Relaxed structures from a DFT study of Sn on Si's site at the C core of the basal 30° Shockley partial in SiC (P63mc)

They can include metastable forms and reference structures, such as a clean host or a free molecule. Learned potentials proposed many of the starting structures, and made any amorphous part.

The defect in the dipole's cell (C448Si447Sn, charge -1, net moment 0.9 μB), relaxed in r2SCAN:
896
Lattice="19.1785 -20.1684 -0.681 18.2296 20.1684 0.7312 0 0 12.3107" pbc="T T T"
Si 11.862 0.256 0.047
Si 20.818 -2.2 0.135
C 15.401 -0.336 0.084
C 17.265 -17.957 0.189
Si 20.827 -17.333 0.191
C 20.884 -15.441 0.248
C 20.896 -5.353 0.243
Si 19.105 -4.731 0.23
C 19.053 -2.835 0.16
C 24.431 -2.799 0.186
Si 15.493 -2.225 0.192
Si 26.208 -2.136 0.198
C 15.55 -15.435 0.287
Si 19.11 -14.811 0.261
C 19.141 -12.913 0.295
C 24.499 -12.923 0.316
Si 15.585 -12.291 0.329
Si 20.924 -12.291 0.295
C 15.592 -10.405 0.327
C 20.931 -10.397 0.304
Si 17.369 -9.774 0.304
Si 22.713 -9.762 0.325
C 17.361 -7.881 0.286
C 22.705 -7.86 0.318
Si 15.582 -7.265 0.299
Si 20.917 -7.245 0.285
C 15.563 -5.38 0.272
Si 13.782 -4.763 0.309
Si 24.472 -4.695 0.279
C 13.745 -2.872 0.271
Si 10.246 -2.325 0.331
C 13.806 -12.905 0.368
Si 26.284 -12.295 0.358
C 10.256 -10.393 0.428
C 26.285 -10.392 0.382
Si 12.036 -9.778 0.377
Si 28.069 -9.761 0.45
C 12.031 -7.895 0.356
Si 10.251 -7.289 0.416
Si 26.283 -7.208 0.392
C 10.247 -5.417 0.419
C 26.279 -5.297 0.359
C 28.065 -7.85 0.476
Si 8.475 -4.788 0.493
Si 29.894 -4.696 0.542
C 8.481 -2.91 0.528
Si 8.629 0.21 0.548
C 31.671 -5.349 0.595
C 29.937 -2.8 0.602
Si 4.993 -2.224 0.644
C 3.215 -2.848 0.66
Si 31.751 -2.189 0.688
C 5.067 -0.331 0.739
C 31.877 -0.297 0.835
Si 3.317 0.313 0.769
Si 35.416 0.323 0.834
C 8.729 2.058 0.804
Si 30.141 0.346 0.91
C 3.417 2.202 0.866
Si 6.997 2.785 0.895
C 30.199 2.242 1.026
Si 33.736 2.845 0.961
C 7.086 4.688 0.994
Si 5.297 5.34 0.962
Si 28.48 2.971 1.144
Si 10.707 5.34 1.11
Si 32.017 5.372 1.072
C 10.7 7.244 1.112
C 28.489 4.826 1.165
Si 26.71 5.418 1.243
C 26.708 7.296 1.234
Si 12.478 7.867 1.205
Si 28.488 7.901 1.175
C 12.468 9.764 1.216
Si 24.926 10.397 1.228
C 24.926 12.277 1.222
Si 12.472 12.926 1.247
C 24.998 2.252 1.317
Si 12.581 2.777 1.348
C 12.501 4.682 1.264
C 23.182 4.752 1.324
Si 16.079 5.348 1.33
Si 21.405 5.371 1.344
C 16.053 7.245 1.286
C 21.384 7.263 1.311
Si 17.828 7.875 1.306
Si 23.154 7.895 1.286
C 17.818 9.764 1.292
C 23.148 9.774 1.266
Si 14.251 10.395 1.262
Si 19.596 10.398 1.292
C 14.253 12.294 1.281
C 19.601 12.29 1.298
Si 17.826 12.915 1.306
Si 23.156 12.906 1.268
C 17.85 14.803 1.336
C 23.17 14.787 1.298
Si 16.079 15.439 1.336
Si 21.406 15.429 1.333
Si 25.074 0.353 1.438
C 14.381 2.185 1.41
C 19.711 2.214 1.429
Si 17.924 2.835 1.427
Si 23.224 2.864 1.373
C 17.868 4.724 1.36
C 16.128 17.333 1.397
Si 17.918 17.965 1.413
C 23.342 -0.297 1.528
Si 19.809 0.319 1.536
C 17.997 19.858 1.49
C 18.062 -0.324 1.576
Si 14.462 0.291 1.596
C 19.925 -17.96 1.716
Si 18.162 -17.329 1.736
C 16.395 -2.849 1.732
C 21.73 -2.823 1.697
Si 18.151 -2.212 1.687
Si 23.501 -2.181 1.691
C 12.675 -0.373 1.685
C 18.213 -15.439 1.794
Si 16.445 -14.808 1.826
Si 21.788 -14.816 1.797
C 21.818 -12.915 1.832
Si 18.252 -12.292 1.839
C 18.259 -10.402 1.842
Si 20.038 -9.769 1.84
C 14.694 -7.883 1.848
C 20.03 -7.872 1.826
Si 18.247 -7.255 1.817
C 18.225 -5.366 1.781
C 23.58 -5.333 1.82
Si 16.441 -4.742 1.793
Si 21.781 -4.718 1.776
C 27.205 -2.72 1.816
Si 12.832 -2.248 1.801
C 16.471 -12.914 1.859
Si 12.925 -12.278 1.917
Si 23.604 -12.293 1.854
C 12.927 -10.4 1.908
C 23.609 -10.394 1.87
Si 14.702 -9.774 1.869
Si 25.391 -9.755 1.914
C 25.386 -7.843 1.92
Si 12.912 -7.27 1.883
Si 23.596 -7.229 1.862
C 12.893 -5.383 1.866
Si 11.112 -4.762 1.942
Si 27.19 -4.652 1.904
C 11.066 -2.837 1.946
Si 9.364 -9.777 1.975
C 9.36 -7.901 1.961
Si 7.587 -7.279 2.021
Si 28.964 -7.219 2.033
C 7.595 -5.404 2.043
C 28.974 -5.315 2.05
Si 5.835 -4.753 2.102
Si 7.66 -2.262 2.114
Si 29.051 -2.157 2.143
Si 32.579 -4.72 2.158
C 5.872 -2.86 2.158
C 32.629 -2.824 2.226
Si 2.343 -2.208 2.21
C 7.82 -0.37 2.19
Si 34.428 -2.199 2.263
C 2.414 -0.315 2.287
Si 0.661 0.321 2.311
Si 6.017 0.287 2.269
Si 27.634 0.551 2.348
C 34.516 -0.306 2.362
Si 32.759 0.331 2.4
C 6.119 2.174 2.435
Si 4.335 2.82 2.424
C 29.272 -0.292 2.454
C 32.841 2.219 2.495
C 4.391 4.715 2.486
Sn 9.801 2.702 2.55
Si 31.091 2.861 2.567
C 31.123 4.75 2.616
C 9.792 4.832 2.632
Si 7.983 5.351 2.56
C 7.994 7.253 2.586
C 27.618 2.368 2.707
Si 29.37 5.416 2.696
C 29.376 7.294 2.706
Si 9.792 7.859 2.653
C 9.787 9.765 2.679
Si 11.57 10.399 2.746
Si 25.852 2.917 2.827
C 25.826 4.79 2.8
Si 13.398 5.333 2.805
Si 24.054 5.395 2.847
C 13.375 7.237 2.763
C 24.043 7.28 2.822
Si 15.155 7.868 2.812
Si 20.494 7.883 2.847
Si 25.818 7.901 2.779
C 15.145 9.761 2.807
C 20.485 9.768 2.829
C 25.814 9.775 2.759
Si 16.926 10.395 2.829
Si 22.261 10.4 2.809
C 11.568 12.305 2.771
C 16.931 12.291 2.841
C 22.265 12.287 2.809
Si 15.152 12.918 2.829
Si 20.493 12.913 2.837
C 11.813 2.078 2.922
C 22.357 2.229 2.932
C 15.194 4.712 2.871
C 20.528 4.735 2.895
Si 18.747 5.359 2.892
C 18.721 7.254 2.852
C 15.176 14.809 2.86
C 20.513 14.799 2.867
Si 18.746 15.436 2.884
C 18.79 17.328 2.941
C 26.053 -0.247 2.992
Si 22.447 0.335 3.048
C 17.049 2.204 2.978
Si 15.254 2.821 2.954
Si 20.58 2.846 2.954
C 15.409 -0.337 3.134
C 20.7 -0.312 3.095
Si 17.155 0.308 3.091
C 19.051 -2.835 3.241
Si 20.815 -2.2 3.215
C 17.265 -17.957 3.266
Si 20.828 -17.334 3.266
C 20.885 -15.442 3.326
Si 19.111 -14.812 3.338
C 15.563 -5.379 3.347
C 20.895 -5.354 3.322
Si 19.104 -4.73 3.309
C 13.745 -2.874 3.332
C 24.447 -2.786 3.263
Si 15.493 -2.226 3.259
Si 26.236 -2.116 3.281
Si 11.842 0.225 3.303
C 15.551 -15.434 3.364
C 13.807 -12.905 3.445
C 19.141 -12.914 3.373
C 24.498 -12.921 3.396
Si 15.586 -12.291 3.405
Si 20.925 -12.291 3.372
Si 26.284 -12.295 3.441
C 15.592 -10.405 3.402
C 20.931 -10.398 3.382
Si 17.369 -9.774 3.381
Si 22.713 -9.763 3.403
C 12.032 -7.895 3.434
C 17.362 -7.881 3.362
C 22.704 -7.861 3.396
Si 15.582 -7.264 3.377
Si 20.917 -7.245 3.363
C 26.281 -5.297 3.435
Si 13.783 -4.763 3.384
Si 24.478 -4.688 3.356
C 10.256 -10.392 3.506
C 26.285 -10.393 3.465
Si 12.036 -9.778 3.453
Si 28.069 -9.761 3.529
Si 10.251 -7.29 3.485
Si 26.283 -7.208 3.469
C 10.246 -5.42 3.49
C 28.065 -7.85 3.554
Si 8.475 -4.794 3.582
Si 29.892 -4.697 3.625
C 8.473 -2.92 3.644
Si 10.23 -2.317 3.594
C 31.671 -5.349 3.674
C 3.215 -2.847 3.732
C 29.933 -2.802 3.692
Si 4.994 -2.224 3.714
Si 31.746 -2.185 3.773
C 5.076 -0.33 3.785
Si 3.321 0.312 3.828
C 31.857 -0.293 3.932
Si 8.572 0.234 3.866
Si 35.418 0.323 3.912
C 3.419 2.201 3.942
Si 30.101 0.354 4.005
Si 7.006 2.799 4.039
Si 33.737 2.846 4.038
Si 5.294 5.342 4.043
C 30.202 2.24 4.11
C 7.08 4.698 4.073
Si 32.018 5.372 4.149
C 10.225 -0.501 4.153
C 8.728 2.079 4.219
Si 28.474 2.927 4.23
C 28.484 4.802 4.246
Si 10.706 5.339 4.212
C 10.698 7.243 4.214
C 12.506 4.695 4.337
Si 26.712 5.413 4.321
C 26.709 7.293 4.311
Si 12.478 7.866 4.288
Si 28.488 7.904 4.253
C 12.468 9.763 4.295
C 23.149 9.774 4.343
Si 14.25 10.395 4.339
Si 24.926 10.397 4.304
C 24.927 12.278 4.298
Si 12.471 12.926 4.325
Si 23.156 12.906 4.343
C 24.997 2.261 4.391
Si 23.225 2.865 4.448
C 17.867 4.724 4.439
C 23.181 4.753 4.401
Si 16.078 5.348 4.409
Si 21.405 5.372 4.422
C 16.053 7.245 4.364
C 21.384 7.263 4.388
Si 17.828 7.875 4.384
Si 23.154 7.895 4.363
C 17.818 9.764 4.37
Si 19.596 10.398 4.37
C 14.253 12.294 4.358
C 19.601 12.29 4.375
Si 17.826 12.915 4.384
C 17.85 14.803 4.414
C 23.17 14.787 4.369
Si 16.079 15.439 4.414
Si 21.406 15.429 4.408
Si 25.113 0.37 4.499
C 14.392 2.191 4.514
C 19.708 2.214 4.509
Si 12.585 2.799 4.454
Si 17.922 2.834 4.509
C 16.129 17.333 4.474
Si 17.918 17.965 4.49
C 23.363 -0.289 4.588
Si 19.8 0.319 4.617
C 17.998 19.858 4.569
C 18.045 -0.322 4.658
Si 14.549 0.293 4.671
C 19.926 -17.961 4.793
Si 18.162 -17.33 4.814
C 16.384 -2.845 4.812
C 21.734 -2.82 4.771
Si 18.144 -2.211 4.766
Si 23.506 -2.174 4.763
C 12.864 -0.385 4.764
C 18.213 -15.44 4.872
Si 16.445 -14.808 4.904
Si 21.785 -14.812 4.876
C 16.471 -12.913 4.937
C 21.816 -12.913 4.911
Si 18.252 -12.292 4.916
Si 23.604 -12.294 4.933
C 18.258 -10.402 4.92
C 23.609 -10.394 4.949
Si 14.707 -9.78 4.946
Si 20.037 -9.769 4.918
C 14.705 -7.896 4.925
C 20.028 -7.872 4.903
Si 18.245 -7.255 4.895
Si 23.596 -7.229 4.938
C 12.927 -5.422 4.944
C 18.222 -5.365 4.859
C 23.582 -5.333 4.894
Si 16.436 -4.74 4.872
Si 21.783 -4.716 4.853
C 27.196 -2.73 4.897
Si 12.88 -2.272 4.885
Si 12.925 -12.277 4.994
C 12.928 -10.399 4.985
Si 25.391 -9.755 4.994
C 9.363 -7.894 5.04
C 25.386 -7.843 4.998
Si 12.929 -7.29 4.961
Si 11.153 -4.841 5.016
Si 27.187 -4.656 4.982
C 11.168 -3.011 5.018
Si 9.365 -9.774 5.053
Si 7.586 -7.281 5.099
Si 28.963 -7.222 5.112
C 7.587 -5.41 5.123
C 28.972 -5.319 5.129
Si 5.823 -4.763 5.18
Si 32.581 -4.722 5.235
C 5.834 -2.881 5.238
Si 7.592 -2.268 5.202
Si 29.021 -2.146 5.222
C 32.634 -2.828 5.301
Si 2.349 -2.209 5.288
Si 34.43 -2.199 5.34
C 7.597 -0.39 5.307
C 2.43 -0.316 5.363
C 34.523 -0.307 5.437
Si 0.668 0.319 5.388
Si 5.917 0.296 5.366
C 29.159 -0.262 5.515
Si 32.771 0.333 5.469
C 6.072 2.183 5.53
Si 4.315 2.829 5.51
C 32.845 2.221 5.572
Si 31.095 2.863 5.641
C 4.383 4.72 5.565
Si 8 5.313 5.635
Si 9.788 2.735 5.708
C 9.796 4.655 5.7
C 31.125 4.751 5.693
C 8.009 7.228 5.663
Si 9.792 7.862 5.737
C 27.589 2.372 5.78
Si 29.372 5.418 5.765
C 13.377 7.234 5.843
C 29.377 7.295 5.78
C 9.785 9.765 5.76
C 25.815 9.777 5.836
Si 11.569 10.398 5.824
C 11.568 12.304 5.849
C 10.244 -0.516 5.897
Si 25.837 2.928 5.901
C 25.821 4.797 5.879
Si 13.397 5.331 5.886
Si 24.051 5.399 5.924
C 18.722 7.254 5.929
C 24.042 7.283 5.9
Si 15.156 7.867 5.891
Si 20.494 7.883 5.925
Si 25.818 7.902 5.855
C 15.144 9.76 5.885
C 20.485 9.769 5.907
Si 16.925 10.395 5.907
Si 22.262 10.401 5.887
C 16.93 12.29 5.918
C 22.266 12.289 5.887
Si 15.152 12.917 5.907
Si 20.494 12.914 5.914
C 15.177 14.807 5.938
C 20.515 14.8 5.944
C 25.946 -0.285 6.047
C 11.643 2.151 5.959
C 22.361 2.229 6.009
Si 15.255 2.824 6.043
Si 20.582 2.846 6.032
C 15.194 4.714 5.954
C 20.529 4.735 5.973
Si 18.748 5.36 5.97
Si 18.747 15.436 5.962
C 18.793 17.329 6.019
Si 22.459 0.335 6.116
Si 27.589 0.554 6.143
C 17.049 2.205 6.065
C 15.404 -0.334 6.249
C 20.709 -0.312 6.168
Si 11.871 0.26 6.203
Si 17.152 0.31 6.191
C 17.263 -17.957 6.344
Si 20.823 -17.333 6.348
C 19.053 -2.835 6.316
C 24.431 -2.799 6.342
Si 20.818 -2.2 6.29
C 15.55 -15.434 6.442
C 20.883 -15.442 6.404
Si 19.11 -14.811 6.416
C 17.361 -7.881 6.441
Si 20.917 -7.245 6.44
C 15.563 -5.379 6.428
C 20.896 -5.353 6.399
Si 19.105 -4.73 6.386
Si 24.472 -4.695 6.434
C 13.746 -2.87 6.434
Si 15.494 -2.223 6.352
Si 26.208 -2.136 6.353
C 13.805 -12.905 6.523
C 19.141 -12.913 6.451
C 24.501 -12.926 6.472
Si 15.585 -12.291 6.484
Si 20.924 -12.291 6.451
C 15.592 -10.405 6.482
C 20.931 -10.397 6.46
C 26.286 -10.4 6.541
Si 12.036 -9.778 6.532
Si 17.369 -9.774 6.459
Si 22.712 -9.762 6.48
C 12.032 -7.896 6.512
C 22.705 -7.86 6.473
Si 15.582 -7.264 6.455
Si 26.283 -7.208 6.548
C 26.279 -5.297 6.514
Si 13.783 -4.761 6.468
Si 10.247 -2.32 6.489
C 10.256 -10.393 6.583
Si 28.068 -9.762 6.608
C 28.065 -7.851 6.633
Si 10.252 -7.29 6.572
C 10.249 -5.419 6.575
Si 8.477 -4.792 6.649
Si 29.894 -4.696 6.698
C 8.486 -2.917 6.689
Si 8.659 0.245 6.743
C 31.671 -5.349 6.751
C 3.213 -2.849 6.816
C 29.938 -2.8 6.758
Si 4.99 -2.226 6.801
Si 31.752 -2.189 6.843
C 5.06 -0.334 6.898
Si 3.313 0.312 6.926
C 31.877 -0.297 6.99
Si 35.415 0.323 6.989
C 3.409 2.2 7.026
Si 30.141 0.346 7.065
Si 7.04 2.784 7.089
Si 33.736 2.845 7.116
C 7.087 4.685 7.149
Si 5.298 5.336 7.119
C 8.843 2.112 7.158
C 30.2 2.242 7.181
Si 32.017 5.372 7.227
Si 7.11 7.862 7.197
Si 28.48 2.971 7.299
C 28.489 4.826 7.32
Si 10.697 5.298 7.278
C 10.691 7.215 7.282
Si 28.488 7.901 7.33
C 12.499 4.685 7.417
Si 26.71 5.418 7.398
C 16.054 7.247 7.442
C 26.708 7.296 7.389
Si 12.473 7.856 7.364
Si 23.154 7.895 7.441
C 12.464 9.756 7.372
C 17.818 9.765 7.448
C 23.148 9.774 7.421
Si 14.248 10.391 7.417
Si 19.596 10.398 7.447
Si 24.925 10.396 7.383
C 14.252 12.292 7.436
C 24.926 12.276 7.377
Si 12.471 12.926 7.403
Si 23.156 12.905 7.423
C 24.998 2.252 7.472
Si 12.526 2.785 7.514
Si 23.225 2.864 7.529
C 17.868 4.726 7.517
C 23.182 4.752 7.479
Si 16.08 5.351 7.487
Si 21.405 5.371 7.5
C 21.384 7.263 7.466
Si 17.829 7.876 7.461
C 19.601 12.29 7.453
Si 17.826 12.915 7.462
C 17.849 14.803 7.492
C 23.169 14.786 7.453
Si 16.078 15.439 7.491
Si 21.405 15.428 7.489
Si 25.074 0.352 7.594
C 14.345 2.188 7.581
C 19.712 2.215 7.587
Si 17.926 2.836 7.587
C 16.128 17.333 7.552
Si 17.917 17.965 7.568
C 17.995 19.858 7.645
C 18.063 -0.324 7.734
C 23.343 -0.298 7.683
Si 19.81 0.319 7.693
Si 18.152 -2.212 7.844
Si 23.501 -2.181 7.846
Si 14.455 0.296 7.758
C 19.919 -17.96 7.87
Si 18.158 -17.329 7.891
C 18.212 -15.439 7.949
C 18.226 -5.366 7.937
Si 16.442 -4.742 7.949
Si 21.782 -4.718 7.932
C 16.396 -2.849 7.89
C 21.73 -2.823 7.852
C 12.666 -0.355 7.851
Si 16.444 -14.808 7.981
Si 21.788 -14.817 7.952
C 16.471 -12.913 8.014
C 21.818 -12.915 7.988
Si 18.251 -12.292 7.994
Si 23.605 -12.294 8.009
C 18.259 -10.402 7.997
C 23.608 -10.395 8.025
Si 14.702 -9.774 8.024
Si 20.038 -9.769 7.995
C 14.694 -7.883 8.003
C 20.03 -7.872 7.981
Si 12.912 -7.27 8.039
Si 18.247 -7.255 7.973
Si 23.596 -7.229 8.017
C 12.893 -5.384 8.023
C 23.581 -5.334 7.975
C 27.205 -2.72 7.972
Si 12.829 -2.238 7.963
Si 12.925 -12.278 8.072
C 12.927 -10.4 8.063
Si 9.364 -9.778 8.131
Si 25.391 -9.758 8.07
C 9.36 -7.903 8.116
C 25.386 -7.845 8.075
Si 11.113 -4.762 8.097
Si 27.19 -4.652 8.059
C 11.067 -2.836 8.102
Si 7.587 -7.281 8.176
Si 28.964 -7.22 8.189
C 7.594 -5.408 8.197
C 28.974 -5.315 8.206
Si 5.834 -4.755 8.257
Si 32.579 -4.721 8.313
C 5.87 -2.863 8.313
Si 7.659 -2.265 8.266
Si 29.051 -2.157 8.298
C 7.817 -0.375 8.341
C 32.629 -2.825 8.381
Si 2.34 -2.21 8.366
Si 34.428 -2.199 8.419
C 2.408 -0.317 8.441
Si 6.013 0.284 8.423
C 34.516 -0.306 8.517
Si 0.657 0.32 8.466
Si 27.634 0.551 8.503
C 29.272 -0.293 8.61
Si 32.759 0.332 8.556
C 6.112 2.171 8.589
Si 4.331 2.818 8.577
C 4.39 4.713 8.641
C 32.841 2.219 8.65
Si 31.091 2.861 8.722
Si 7.998 5.309 8.713
C 8.008 7.223 8.742
Si 9.775 2.726 8.759
C 9.791 4.647 8.78
C 31.123 4.75 8.772
Si 9.791 7.851 8.809
C 9.786 9.759 8.835
C 27.618 2.368 8.862
Si 29.37 5.416 8.852
C 13.376 7.231 8.918
C 29.376 7.294 8.861
Si 25.818 7.901 8.934
C 25.814 9.774 8.914
Si 11.568 10.395 8.901
C 11.568 12.302 8.927
Si 25.852 2.917 8.982
C 15.193 4.713 9.026
C 25.826 4.79 8.955
Si 13.396 5.329 8.958
Si 18.748 5.361 9.048
Si 24.055 5.395 9.002
C 18.722 7.255 9.007
C 24.043 7.28 8.978
Si 15.155 7.867 8.968
Si 20.494 7.883 9.003
C 15.144 9.759 8.962
C 20.485 9.769 8.985
Si 16.925 10.394 8.984
Si 22.261 10.4 8.964
C 16.93 12.29 8.996
C 22.265 12.287 8.965
Si 15.151 12.916 8.984
Si 20.493 12.913 8.992
C 15.176 14.807 9.015
C 20.512 14.798 9.022
Si 18.745 15.435 9.04
C 26.053 -0.247 9.147
C 11.607 2.134 9.054
C 17.041 2.204 9.133
C 22.359 2.229 9.087
Si 15.241 2.823 9.108
Si 20.582 2.847 9.11
C 20.529 4.735 9.051
C 18.789 17.327 9.096
C 20.702 -0.313 9.25
Si 17.152 0.308 9.246
Si 22.448 0.335 9.203
C 15.406 -0.337 9.289
C 17.264 -17.957 9.422
Si 20.823 -17.333 9.419
C 19.052 -2.836 9.396
C 24.447 -2.786 9.418
Si 15.493 -2.226 9.415
Si 20.816 -2.2 9.37
Si 26.236 -2.117 9.437
Si 11.791 0.252 9.45
C 15.55 -15.434 9.52
C 20.883 -15.442 9.481
Si 19.11 -14.811 9.493
C 19.14 -12.913 9.528
C 24.499 -12.922 9.55
Si 20.924 -12.291 9.527
C 20.931 -10.398 9.537
Si 17.369 -9.774 9.536
C 17.361 -7.881 9.517
Si 15.582 -7.264 9.532
Si 20.917 -7.245 9.518
C 15.563 -5.379 9.502
C 20.896 -5.354 9.478
Si 13.782 -4.762 9.539
Si 19.105 -4.731 9.465
Si 24.478 -4.689 9.511
C 13.744 -2.871 9.487
C 13.806 -12.905 9.601
Si 15.586 -12.291 9.56
C 15.592 -10.405 9.557
C 26.286 -10.4 9.617
Si 12.036 -9.778 9.608
Si 22.712 -9.763 9.558
C 12.032 -7.897 9.589
C 22.704 -7.861 9.551
Si 10.251 -7.291 9.64
Si 26.283 -7.208 9.623
C 10.246 -5.421 9.645
C 26.281 -5.297 9.59
C 10.255 -10.392 9.662
Si 28.068 -9.762 9.682
C 28.065 -7.851 9.708
Si 8.474 -4.797 9.735
Si 10.226 -2.321 9.748
C 31.671 -5.349 9.829
Si 29.892 -4.698 9.78
C 8.472 -2.926 9.793
C 29.934 -2.802 9.848
C 3.213 -2.848 9.886
Si 4.99 -2.225 9.867
Si 31.746 -2.185 9.928
C 5.067 -0.332 9.935
Si 3.315 0.312 9.98
Si 8.585 0.255 9.978
C 31.857 -0.293 10.087
Si 35.418 0.323 10.067
C 3.41 2.201 10.091
Si 30.101 0.354 10.16
C 8.801 2.134 10.202
Si 7.021 2.8 10.161
Si 33.736 2.846 10.193
C 7.079 4.695 10.228
Si 5.294 5.342 10.196
C 10.213 -0.511 10.307
C 30.202 2.24 10.265
Si 32.018 5.372 10.304
Si 7.11 7.862 10.275
Si 28.474 2.927 10.386
C 28.484 4.802 10.402
Si 10.697 5.298 10.351
C 10.691 7.215 10.356
Si 12.473 7.854 10.44
Si 28.487 7.903 10.408
C 12.464 9.755 10.45
C 24.998 2.261 10.547
C 12.503 4.688 10.489
Si 26.712 5.413 10.476
C 16.054 7.245 10.518
C 21.384 7.264 10.544
C 26.709 7.293 10.467
Si 17.829 7.875 10.539
Si 23.154 7.895 10.518
C 17.818 9.764 10.525
C 23.149 9.774 10.498
Si 14.248 10.391 10.495
Si 19.596 10.398 10.525
Si 24.926 10.397 10.46
C 14.252 12.292 10.514
C 19.601 12.29 10.531
C 24.927 12.278 10.454
Si 12.471 12.926 10.48
Si 17.826 12.915 10.54
Si 23.156 12.905 10.498
C 23.17 14.787 10.525
Si 12.535 2.794 10.586
Si 23.226 2.865 10.604
C 17.867 4.724 10.593
C 23.182 4.753 10.556
Si 16.079 5.348 10.562
Si 21.406 5.372 10.577
C 17.85 14.803 10.57
Si 16.079 15.439 10.569
Si 21.405 15.429 10.563
C 16.129 17.332 10.629
Si 17.918 17.965 10.646
C 23.363 -0.289 10.744
Si 25.113 0.37 10.654
C 14.36 2.189 10.653
C 19.71 2.214 10.662
Si 17.923 2.834 10.66
C 17.996 19.858 10.725
C 18.045 -0.323 10.811
Si 14.537 0.294 10.82
Si 19.8 0.318 10.771
C 19.926 -17.961 10.948
C 21.734 -2.82 10.927
Si 18.145 -2.212 10.92
Si 23.506 -2.174 10.918
C 12.846 -0.371 10.906
Si 18.162 -17.33 10.97
C 18.213 -15.439 11.027
Si 21.784 -14.812 11.03
C 18.222 -5.366 11.015
C 23.582 -5.333 11.05
Si 16.437 -4.741 11.026
Si 21.784 -4.717 11.008
C 16.385 -2.847 10.966
Si 12.873 -2.266 11.035
Si 16.445 -14.808 11.059
C 16.471 -12.913 11.092
C 21.816 -12.912 11.065
Si 12.925 -12.277 11.149
Si 18.252 -12.292 11.072
Si 23.604 -12.293 11.086
C 12.928 -10.399 11.141
C 18.258 -10.402 11.075
C 23.609 -10.394 11.103
Si 14.707 -9.78 11.102
Si 20.037 -9.769 11.073
Si 25.391 -9.754 11.145
C 14.704 -7.896 11.08
C 20.029 -7.872 11.059
Si 12.929 -7.291 11.116
Si 18.245 -7.255 11.051
Si 23.596 -7.229 11.092
C 12.926 -5.424 11.098
Si 27.187 -4.656 11.137
C 27.196 -2.73 11.053
Si 9.365 -9.774 11.209
C 9.363 -7.894 11.195
C 25.386 -7.843 11.152
Si 11.152 -4.842 11.171
C 11.166 -3.013 11.171
Si 7.586 -7.281 11.255
Si 28.963 -7.222 11.266
C 7.586 -5.41 11.277
C 28.972 -5.319 11.284
Si 5.823 -4.762 11.334
Si 7.592 -2.265 11.34
Si 32.581 -4.722 11.39
C 5.834 -2.878 11.391
Si 2.349 -2.209 11.443
Si 29.021 -2.146 11.377
C 7.593 -0.382 11.419
C 32.634 -2.828 11.456
Si 34.431 -2.199 11.495
C 2.43 -0.316 11.518
Si 0.668 0.319 11.543
Si 5.912 0.298 11.507
C 34.523 -0.307 11.593
Si 32.771 0.333 11.624
Si 4.309 2.831 11.648
C 29.159 -0.262 11.671
C 6.066 2.185 11.65
C 32.845 2.221 11.728
C 4.382 4.722 11.718
Si 9.778 2.733 11.779
Si 31.095 2.863 11.796
C 31.125 4.751 11.849
Si 7.998 5.313 11.79
C 8.009 7.229 11.821
C 27.589 2.372 11.935
C 9.794 4.652 11.858
Si 29.372 5.418 11.921
C 29.377 7.295 11.936
Si 9.793 7.863 11.881
C 9.785 9.766 11.91
C 10.235 -0.524 12.046
C 25.821 4.797 12.035
Si 13.397 5.325 12.039
C 13.377 7.23 11.996
Si 15.156 7.866 12.045
Si 25.818 7.902 12.011
C 15.144 9.759 12.04
C 25.815 9.777 11.992
Si 11.569 10.398 11.978
Si 22.262 10.401 12.042
C 11.568 12.304 12.004
C 22.266 12.289 12.042
C 11.632 2.149 12.123
Si 25.837 2.928 12.057
C 15.195 4.712 12.104
C 20.529 4.734 12.128
Si 18.748 5.36 12.124
Si 24.051 5.399 12.08
C 18.722 7.254 12.084
C 24.042 7.283 12.055
Si 20.494 7.883 12.08
C 20.485 9.769 12.063
Si 16.925 10.394 12.061
C 16.93 12.29 12.074
Si 15.152 12.917 12.062
Si 20.494 12.914 12.07
C 15.177 14.807 12.092
C 20.515 14.8 12.1
Si 18.747 15.436 12.117
C 25.946 -0.285 12.203
C 17.05 2.203 12.209
C 22.361 2.229 12.164
Si 15.256 2.821 12.179
Si 20.582 2.846 12.186
C 18.793 17.329 12.174
C 20.709 -0.312 12.322
Si 17.151 0.308 12.341
Si 22.459 0.335 12.271
Si 27.589 0.554 12.298
